Relaxed structures from a DFT study of Ti(NMe2)4 adsorbed on bare Si(100), with buckled dimers (p(2×2))

They can include metastable forms and reference structures, such as a clean host or a free molecule. Learned potentials proposed many of the starting structures, and made any amorphous part.

A slab (C8H40N4Si56Ti), relaxed in r2SCAN+rVV10 with the first 32 atoms held:
109
Lattice="10.8715 0 0 0 10.8715 0 0 0 33" pbc="T T F"
H 0.814 0.797 5.007
H 6.227 0.815 5
H 1.92 1.904 5.007
H 7.338 1.927 5
H 3.515 3.532 5.007
H 8.969 3.509 5
H 4.622 4.638 5.007
H 10.08 4.62 5
H 6.25 6.233 5.007
H 0.791 6.251 5
H 7.356 7.339 5.007
H 1.903 7.362 5
H 3.533 8.945 5
H 8.951 8.968 5.007
H 4.644 10.056 5
H 10.057 10.074 5.007
Si 0 0 5.929
Si 5.436 0 5.929
Si 2.718 2.718 5.929
Si 8.154 2.718 5.929
Si 0 5.436 5.929
Si 5.436 5.436 5.929
Si 2.718 8.154 5.929
Si 8.154 8.154 5.929
Si 4.077 1.359 7.287
Si 9.513 1.359 7.287
Si 1.359 4.077 7.287
Si 6.795 4.077 7.287
Si 4.077 6.795 7.287
Si 9.513 6.795 7.287
Si 1.359 9.513 7.287
Si 6.795 9.513 7.287
Si 2.727 0.002 8.647
Si 8.144 -0.001 8.647
Si 5.478 2.664 8.639
Si 10.844 2.761 8.647
Si 2.695 5.446 8.642
Si 8.177 5.426 8.642
Si 0.028 8.111 8.647
Si 5.394 8.208 8.639
Si 1.359 1.395 9.933
Si 4.08 4.04 9.884
Si 6.791 6.831 9.884
Si 9.513 9.479 9.932
Si 6.815 1.324 10.092
Si 9.518 4.102 10.096
Si 1.355 6.77 10.095
Si 4.058 9.549 10.093
Si 5.437 5.435 11.128
Si 0 0.001 11.218
Si 2.723 2.743 11.284
Si 8.149 8.13 11.282
Si 5.435 0.002 11.531
Si 8.17 2.709 11.46
Si 0.001 5.437 11.549
Si 2.702 8.164 11.459
Si 6.692 4.146 12.605
Si 4.178 6.722 12.601
Si 9.641 1.34 12.735
Si 1.232 9.536 12.735
Si 4.118 1.537 12.816
Si 1.401 3.961 12.812
Si 9.473 6.914 12.809
Si 6.755 9.341 12.813
Si 2.05 0.718 13.499
Si 8.824 10.158 13.498
Si 3.336 4.915 13.817
Si 7.541 5.955 13.812
Si 5.068 3.306 14.085
Si 5.808 7.566 14.07
Si 0.44 2.243 14.165
Si 10.432 8.632 14.163
H 7.758 3.345 15.247
H 3.082 7.54 15.214
H 1.526 6.684 15.33
H 9.326 4.179 15.37
N 7.622 5.434 15.583
N 3.246 5.459 15.582
C 2.543 6.75 15.738
C 8.303 4.134 15.765
H 1.472 4.424 16.13
H 9.406 6.451 16.127
H 2.949 3.459 16.227
Ti 5.433 5.478 16.172
H 7.945 7.439 16.201
C 2.534 4.452 16.401
C 8.343 6.442 16.391
H 6.1 8.503 16.63
H 4.83 2.466 16.687
H 8.355 3.885 16.826
H 2.472 7.016 16.794
H 4.545 8.867 17.375
H 6.358 2.146 17.508
C 5.432 2.74 17.548
H 2.621 4.697 17.462
H 8.247 6.213 17.455
N 5.135 6.842 17.508
C 5.458 8.261 17.471
N 5.732 4.164 17.559
H 5.954 8.559 18.407
H 4.903 2.458 18.471
C 4.362 6.599 18.716
H 3.449 7.211 18.722
H 7.408 3.855 18.804
C 6.482 4.447 18.773
H 6.742 5.5 18.845
H 4.078 5.553 18.805
H 4.931 6.883 19.613
H 5.905 4.168 19.666

A slab (C8H40N4Si56Ti), relaxed in r2SCAN+rVV10 with the first 32 atoms held:
109
Lattice="10.8715 0 0 0 10.8715 0 0 0 33" pbc="T T F"
H 0.814 0.797 5.007
H 6.227 0.815 5
H 1.92 1.904 5.007
H 7.338 1.927 5
H 3.515 3.532 5.007
H 8.969 3.509 5
H 4.622 4.638 5.007
H 10.08 4.62 5
H 6.25 6.233 5.007
H 0.791 6.251 5
H 7.356 7.339 5.007
H 1.903 7.362 5
H 3.533 8.945 5
H 8.951 8.968 5.007
H 4.644 10.056 5
H 10.057 10.074 5.007
Si 0 0 5.929
Si 5.436 0 5.929
Si 2.718 2.718 5.929
Si 8.154 2.718 5.929
Si 0 5.436 5.929
Si 5.436 5.436 5.929
Si 2.718 8.154 5.929
Si 8.154 8.154 5.929
Si 4.077 1.359 7.287
Si 9.513 1.359 7.287
Si 1.359 4.077 7.287
Si 6.795 4.077 7.287
Si 4.077 6.795 7.287
Si 9.513 6.795 7.287
Si 1.359 9.513 7.287
Si 6.795 9.513 7.287
Si 8.141 0.013 8.64
Si 5.472 2.687 8.635
Si 10.838 2.76 8.647
Si 8.181 5.415 8.644
Si 2.692 5.452 8.644
Si 0.038 8.113 8.644
Si 5.402 8.187 8.643
Si 2.726 10.861 8.65
Si 1.347 1.383 9.924
Si 4.08 4.061 9.897
Si 6.78 6.792 9.9
Si 9.522 9.489 9.908
Si 6.819 1.36 10.074
Si 9.523 4.099 10.108
Si 1.355 6.771 10.107
Si 4.058 9.521 10.09
Si 2.73 2.721 11.248
Si 5.469 5.385 11.204
Si 8.193 8.091 11.218
Si 10.867 10.862 11.231
Si 5.425 0.028 11.46
Si 8.15 2.738 11.483
Si 2.71 8.144 11.496
Si 0.007 5.44 11.562
Si 6.862 9.436 12.643
Si 9.658 1.392 12.741
Si 6.705 4.136 12.726
Si 4.173 6.675 12.687
Si 4.112 1.523 12.771
Si 1.446 3.949 12.777
Si 9.415 6.875 12.808
Si 1.216 9.515 12.759
Si 2.051 0.703 13.469
Si 8.899 10.199 13.451
Si 6.096 7.497 13.77
Si 3.421 4.768 13.866
Si 7.696 5.806 14.06
Si 0.468 2.265 14.153
Si 5.138 3.127 14.195
Si 10.4 8.593 14.166
H 1.09 5.986 14.926
H 3.685 8.819 14.924
H 5.014 9.976 14.873
H 2.266 7.292 14.998
C 4.595 9.134 15.437
C 1.925 6.391 15.509
N 5.583 8.033 15.493
N 3.006 5.381 15.603
H 7.059 9.491 15.919
H 1.487 3.985 16.092
H 7.577 7.823 16.182
Ti 4.917 6.149 16.322
C 6.737 8.51 16.289
H 3.133 3.404 16.353
C 2.484 4.275 16.44
H 4.356 9.484 16.44
H 1.548 6.648 16.497
H 8.035 4.246 16.895
H 7.936 5.992 17.054
H 2.783 8.181 17.122
H 5.803 2.899 17.22
N 6.093 4.98 17.19
H 6.453 8.601 17.341
C 7.52 5.06 17.424
H 2.415 4.601 17.483
C 5.539 3.789 17.807
H 4.454 3.839 17.867
N 4.27 6.915 17.965
C 3.195 7.889 18.083
H 7.728 4.968 18.5
H 3.55 8.799 18.587
H 2.373 7.486 18.692
H 5.923 3.679 18.829
H 5.622 5.969 19.275
C 4.787 6.662 19.299
H 5.127 7.598 19.765
H 4.003 6.251 19.951

The free adsorbate (C8H24N4Ti), relaxed in r2SCAN+rVV10:
37
C8H24N4Ti
Ti 0.004 0.005 -0.002
C 0.77 2.855 0.742
N -0.122 1.725 0.827
C -1.308 2.015 1.602
H 0.28 3.725 0.279
H 1.116 3.173 1.737
H 1.647 2.607 0.142
H -1.06 2.272 2.643
H -1.977 1.15 1.625
H -1.872 2.862 1.183
C -2.32 0.571 -1.613
N -1.658 -0.451 -0.83
C -2.434 -1.663 -0.737
H -3.304 0.832 -1.194
H -1.718 1.484 -1.645
H -2.484 0.243 -2.651
H -3.416 -1.481 -0.274
H -1.91 -2.405 -0.133
H -2.622 -2.099 -1.729
C 1.274 -0.034 -2.775
N 1.37 0.038 -1.338
C 2.74 0.051 -0.874
H 0.229 -0.052 -3.086
H 1.761 -0.94 -3.169
H 1.76 0.827 -3.256
H 2.778 0.079 0.22
H 3.292 -0.843 -1.204
H 3.288 0.929 -1.248
C 0.922 -2.594 0.89
N 0.409 -1.313 1.324
C 0.354 -1.202 2.762
H 0.974 -2.64 -0.201
H 1.933 -2.783 1.283
H 0.282 -3.423 1.23
H -0.027 -0.223 3.055
H -0.3 -1.97 3.201
H 1.349 -1.328 3.216
